Relaxed structures: F-43m SiC(100) on Pn-3m SiC2N4(100)

10 cells of SiC(100) on 2 of SiC2N4(100), with [02-1] along [011]; the film is strained by −3.5% and −3.5% in the plane and +2.5% along its normal. The learned potential PET-MAD placed the film on the substrate, for up to three pairs of terminations. DFT then relaxed up to 6 Å on each side of the interface, with the rest of the substrate held and the rest of the film rigid, and the same atoms of each slab alone.

The strained slab of F-43m SiC(100) alone (90 C and 90 Si atoms), relaxed in r2SCAN+rVV10:
180
Lattice="6.6394 6.6394 0 -6.6394 6.6394 0 0 0 34.56" pbc="T T F"
Si -0.799 1.397 6.826
Si 0.529 5.38 6.826
Si -3.455 6.708 6.826
Si 1.857 9.364 6.826
Si -2.127 10.691 6.826
C -0.061 1.754 8.494
C -0.199 5.005 8.494
C 1.268 5.738 8.494
C -4.184 6.332 8.494
C -2.717 7.065 8.495
C 5.112 7.661 8.495
C 1.128 8.988 8.494
C 2.595 9.721 8.495
C -2.855 10.315 8.494
C -1.389 11.049 8.495
Si -0.13 3.379 9.465
Si -4.113 4.707 9.466
Si 2.525 4.707 9.465
Si -1.458 6.035 9.465
Si 5.181 6.035 9.465
Si -5.442 7.362 9.466
Si 1.197 7.363 9.466
Si -2.786 8.69 9.466
Si 3.853 8.691 9.466
Si -0.131 10.018 9.466
C -1.492 2.783 10.597
C 1.232 3.975 10.597
C -2.752 5.303 10.597
C 3.819 5.439 10.597
C 6.543 6.63 10.597
C -0.164 6.767 10.597
C 2.559 7.959 10.597
C -4.148 8.095 10.597
C -1.424 9.287 10.597
C 1.164 10.751 10.597
Si -0.794 1.387 11.673
Si 0.534 5.371 11.674
Si -3.45 6.699 11.674
Si 1.861 9.355 11.674
Si -2.123 10.683 11.674
Si 1.861 2.715 11.755
Si -2.122 4.043 11.755
Si 3.19 6.699 11.755
Si -0.794 8.027 11.755
Si 0.534 12.01 11.755
C 0.519 2.044 12.826
C 3.204 3.386 12.826
C -0.779 4.715 12.826
C -4.763 6.043 12.826
C 1.847 6.028 12.826
C -2.137 7.355 12.826
C 4.532 7.37 12.826
C 0.548 8.698 12.826
C 3.175 10.011 12.826
C -0.809 11.339 12.826
Si -0.13 3.379 13.939
Si -4.114 4.707 13.939
Si 2.526 4.707 13.939
Si -1.458 6.035 13.939
Si 5.181 6.035 13.939
Si -5.442 7.363 13.939
Si 1.198 7.363 13.939
Si -2.786 8.691 13.939
Si 3.853 8.691 13.939
Si -0.13 10.018 13.939
C -1.458 2.715 15.053
C 1.198 4.043 15.053
C -2.786 5.371 15.053
C 3.853 5.371 15.053
C -0.13 6.699 15.053
C 6.509 6.699 15.053
C -4.114 8.027 15.053
C 2.526 8.027 15.053
C -1.458 9.355 15.053
C 1.198 10.683 15.053
Si -0.794 1.387 16.168
Si 1.862 2.715 16.168
Si -2.122 4.043 16.168
Si 0.534 5.371 16.168
Si -3.45 6.699 16.168
Si 3.189 6.699 16.168
Si -0.794 8.027 16.168
Si 1.862 9.355 16.168
Si -2.122 10.683 16.168
Si 0.534 12.01 16.168
C 0.534 2.051 17.282
C 3.189 3.379 17.282
C -0.794 4.707 17.282
C -4.778 6.035 17.282
C 1.862 6.035 17.282
C -2.122 7.363 17.282
C 4.517 7.363 17.282
C 0.534 8.691 17.282
C 3.189 10.019 17.282
C -0.794 11.346 17.282
Si -0.13 3.379 18.397
Si -4.114 4.707 18.397
Si 2.526 4.707 18.397
Si -1.458 6.035 18.397
Si 5.181 6.035 18.397
Si -5.442 7.363 18.397
Si 1.198 7.363 18.397
Si -2.786 8.691 18.397
Si 3.853 8.691 18.397
Si -0.13 10.018 18.397
C -1.458 2.715 19.511
C 1.198 4.043 19.511
C -2.786 5.371 19.511
C 3.853 5.371 19.511
C -0.13 6.699 19.511
C 6.509 6.699 19.511
C -4.114 8.027 19.511
C 2.526 8.027 19.511
C -1.458 9.355 19.511
C 1.198 10.683 19.511
Si -0.794 1.387 20.626
Si 1.862 2.715 20.626
Si -2.122 4.043 20.626
Si 0.534 5.371 20.626
Si -3.45 6.699 20.626
Si 3.189 6.699 20.626
Si -0.794 8.027 20.626
Si 1.862 9.355 20.626
Si -2.122 10.683 20.626
Si 0.534 12.01 20.626
C 0.54 2.038 21.736
C 3.181 3.394 21.736
C -0.803 4.722 21.736
C -4.786 6.05 21.736
C 1.868 6.022 21.736
C -2.115 7.35 21.736
C 4.509 7.377 21.736
C 0.525 8.705 21.736
C 3.196 10.005 21.736
C -0.788 11.333 21.736
Si -0.131 3.379 22.814
Si -4.115 4.707 22.814
Si 5.18 6.035 22.814
Si 1.197 7.363 22.814
Si -2.787 8.691 22.814
Si 2.523 4.707 22.886
Si -1.46 6.035 22.886
Si -5.444 7.363 22.886
Si 3.851 8.691 22.886
Si -0.133 10.019 22.886
C -1.397 2.747 23.968
C 1.133 4.012 23.968
C -2.851 5.34 23.968
C 3.915 5.403 23.968
C -0.069 6.731 23.968
C 6.444 6.667 23.968
C 2.461 7.995 23.968
C -4.053 8.059 23.968
C -1.523 9.323 23.968
C 1.259 10.714 23.968
Si -0.796 1.387 25.099
Si 1.86 2.717 25.1
Si -2.124 4.045 25.1
Si 0.532 5.371 25.099
Si -3.452 6.699 25.099
Si 3.188 6.701 25.1
Si -0.796 8.029 25.1
Si 1.86 9.354 25.099
Si -2.124 10.682 25.099
Si 0.532 12.012 25.1
C 0.818 1.477 26.073
C 2.901 3.954 26.076
C -1.083 5.282 26.076
C 2.146 5.46 26.073
C -5.067 6.61 26.076
C -1.837 6.788 26.073
C 4.229 7.938 26.076
C 0.245 9.266 26.076
C 3.474 9.444 26.073
C -0.509 10.772 26.073
Si 2.539 4.724 27.732
Si -1.444 6.052 27.732
Si -5.428 7.38 27.732
Si 3.867 8.708 27.732
Si -0.116 10.036 27.732
